Relaxed structures from a DFT study of these cases:
- Mn in place of one Mo atom in the top plane of the stepped Mo(321) surface
- Mn in place of one Mo atom 0.7 Å below the stepped Mo(321) surface
- Mn in place of one Mo atom 2.3 Å below the stepped Mo(321) surface
- Mn in place of one Mo atom 4.0 Å below the stepped Mo(321) surface

They can include metastable forms, forms that only their symmetry keeps from distorting, and reference structures, such as a clean host or a free molecule. Many lattices were held, and may come from another functional. Learned potentials proposed many of the starting structures, and made any amorphous part.

A slab (1 Mn and 38 Mo atoms, net moment 3 μB), relaxed in rev-vdW-DF2 with the first 12 atoms held:
39
Lattice="8.1806 0 0 -3.6358 6.802 0 0 0 23.6" pbc="T T F"
Mo 0.909 1.943 5.5
Mo 3.636 1.943 5.5
Mo 6.363 1.943 5.5
Mo 0 4.373 6.341
Mo 2.727 4.373 6.341
Mo 5.454 4.373 6.341
Mo 0 0 7.183
Mo 2.727 0 7.183
Mo 5.454 0 7.183
Mo -0.909 2.429 8.025
Mo 1.818 2.429 8.025
Mo 4.545 2.429 8.025
Mo -1.85 4.844 8.811
Mo 0.875 4.847 8.808
Mo 3.606 4.841 8.808
Mo 0.88 0.467 9.679
Mo 3.608 0.467 9.686
Mo 6.333 0.467 9.683
Mo -0.01 2.906 10.514
Mo 2.711 2.91 10.528
Mo 5.443 2.905 10.524
Mo -0.905 5.34 11.382
Mo 1.826 5.34 11.376
Mo 4.549 5.345 11.374
Mo 1.825 0.965 12.226
Mo 4.549 0.953 12.221
Mo 7.286 0.955 12.236
Mo 3.63 3.393 13.045
Mo 6.347 3.382 13.01
Mo 0.884 3.399 13.069
Mo -2.746 5.785 13.923
Mo -0.015 5.843 13.914
Mo 2.697 5.812 13.922
Mo -0.054 1.413 14.625
Mo 2.657 1.437 14.629
Mo 5.402 1.473 14.628
Mn -0.971 3.836 15.365
Mo 1.808 3.835 15.363
Mo 4.483 3.844 15.372

A slab (1 Mn and 38 Mo atoms, net moment 2.3 μB), relaxed in rev-vdW-DF2 with the first 12 atoms held:
39
Lattice="8.1806 0 0 -3.6358 6.802 0 0 0 23.6" pbc="T T F"
Mo 0.909 1.943 5.5
Mo 3.636 1.943 5.5
Mo 6.363 1.943 5.5
Mo 0 4.373 6.341
Mo 2.727 4.373 6.341
Mo 5.454 4.373 6.341
Mo 0 0 7.183
Mo 2.727 0 7.183
Mo 5.454 0 7.183
Mo -0.909 2.429 8.025
Mo 1.818 2.429 8.025
Mo 4.545 2.429 8.025
Mo -1.851 4.846 8.805
Mo 0.876 4.846 8.812
Mo 3.6 4.848 8.811
Mo 0.884 0.466 9.676
Mo 3.608 0.466 9.686
Mo 6.336 0.468 9.677
Mo -0.018 2.908 10.519
Mo 2.714 2.909 10.517
Mo 5.438 2.912 10.52
Mo -0.904 5.342 11.382
Mo 1.825 5.34 11.38
Mo 4.558 5.337 11.38
Mo 1.814 0.97 12.235
Mo 4.552 0.966 12.228
Mo 7.276 0.951 12.203
Mo 0.915 3.397 13.04
Mo 3.639 3.4 13.048
Mo -1.804 3.375 13.052
Mo -2.748 5.814 13.926
Mo -0.042 5.819 13.941
Mo 2.705 5.841 13.911
Mn -0.081 1.442 14.553
Mo 2.661 1.423 14.631
Mo 5.369 1.447 14.623
Mo 1.765 3.804 15.348
Mo -0.955 3.832 15.364
Mo 4.506 3.843 15.369

A slab (1 Mn and 38 Mo atoms, net moment 1.9 μB), relaxed in rev-vdW-DF2 with the first 12 atoms held:
39
Lattice="8.1806 0 0 -3.6358 6.802 0 0 0 23.6" pbc="T T F"
Mo 0.909 1.943 5.5
Mo 3.636 1.943 5.5
Mo 6.363 1.943 5.5
Mo 0 4.373 6.341
Mo 2.727 4.373 6.341
Mo 5.454 4.373 6.341
Mo 0 0 7.183
Mo 2.727 0 7.183
Mo 5.454 0 7.183
Mo -0.909 2.429 8.025
Mo 1.818 2.429 8.025
Mo 4.545 2.429 8.025
Mo -1.85 4.844 8.813
Mo 0.875 4.846 8.805
Mo 3.604 4.845 8.806
Mo 0.879 0.466 9.676
Mo 3.61 0.47 9.672
Mo 6.337 0.467 9.682
Mo -0.024 2.912 10.53
Mo 2.713 2.906 10.513
Mo 5.444 2.916 10.523
Mo -0.905 5.334 11.37
Mo 1.826 5.334 11.37
Mo 4.566 5.324 11.382
Mo 1.823 0.958 12.21
Mo 4.564 0.974 12.217
Mo 7.269 0.973 12.213
Mn -1.794 3.4 13.021
Mo 0.896 3.389 13.032
Mo 3.663 3.385 13.032
Mo -2.757 5.812 13.898
Mo -0.045 5.801 13.886
Mo 2.695 5.808 13.907
Mo 2.647 1.421 14.612
Mo 5.371 1.427 14.611
Mo -0.102 1.453 14.595
Mo -0.994 3.821 15.295
Mo 1.79 3.831 15.345
Mo 4.527 3.822 15.329

A slab (1 Mn and 38 Mo atoms, net moment 2 μB), relaxed in rev-vdW-DF2 with the first 12 atoms held:
39
Lattice="8.1806 0 0 -3.6358 6.802 0 0 0 23.6" pbc="T T F"
Mo 0.909 1.943 5.5
Mo 3.636 1.943 5.5
Mo 6.363 1.943 5.5
Mo 0 4.373 6.341
Mo 2.727 4.373 6.341
Mo 5.454 4.373 6.341
Mo 0 0 7.183
Mo 2.727 0 7.183
Mo 5.454 0 7.183
Mo -0.909 2.429 8.025
Mo 1.818 2.429 8.025
Mo 4.545 2.429 8.025
Mo 0.874 4.843 8.806
Mo 3.603 4.847 8.815
Mo -1.864 4.851 8.82
Mo 6.349 0.45 9.684
Mo 0.88 0.462 9.678
Mo 3.607 0.466 9.671
Mo -0.022 2.906 10.509
Mo 2.72 2.925 10.516
Mo 5.431 2.916 10.508
Mo -0.918 5.336 11.36
Mo 1.832 5.341 11.36
Mn 4.565 5.34 11.361
Mo 1.805 0.939 12.196
Mo 7.274 0.948 12.202
Mo 4.546 0.959 12.203
Mo 0.901 3.391 13.028
Mo 3.633 3.401 13.016
Mo 6.344 3.408 13.014
Mo -2.754 5.822 13.885
Mo -0.039 5.814 13.903
Mo 2.699 5.81 13.868
Mo -0.082 1.426 14.598
Mo 2.641 1.43 14.607
Mo 5.365 1.433 14.601
Mo -0.971 3.84 15.344
Mo 1.776 3.842 15.34
Mo 4.493 3.852 15.336
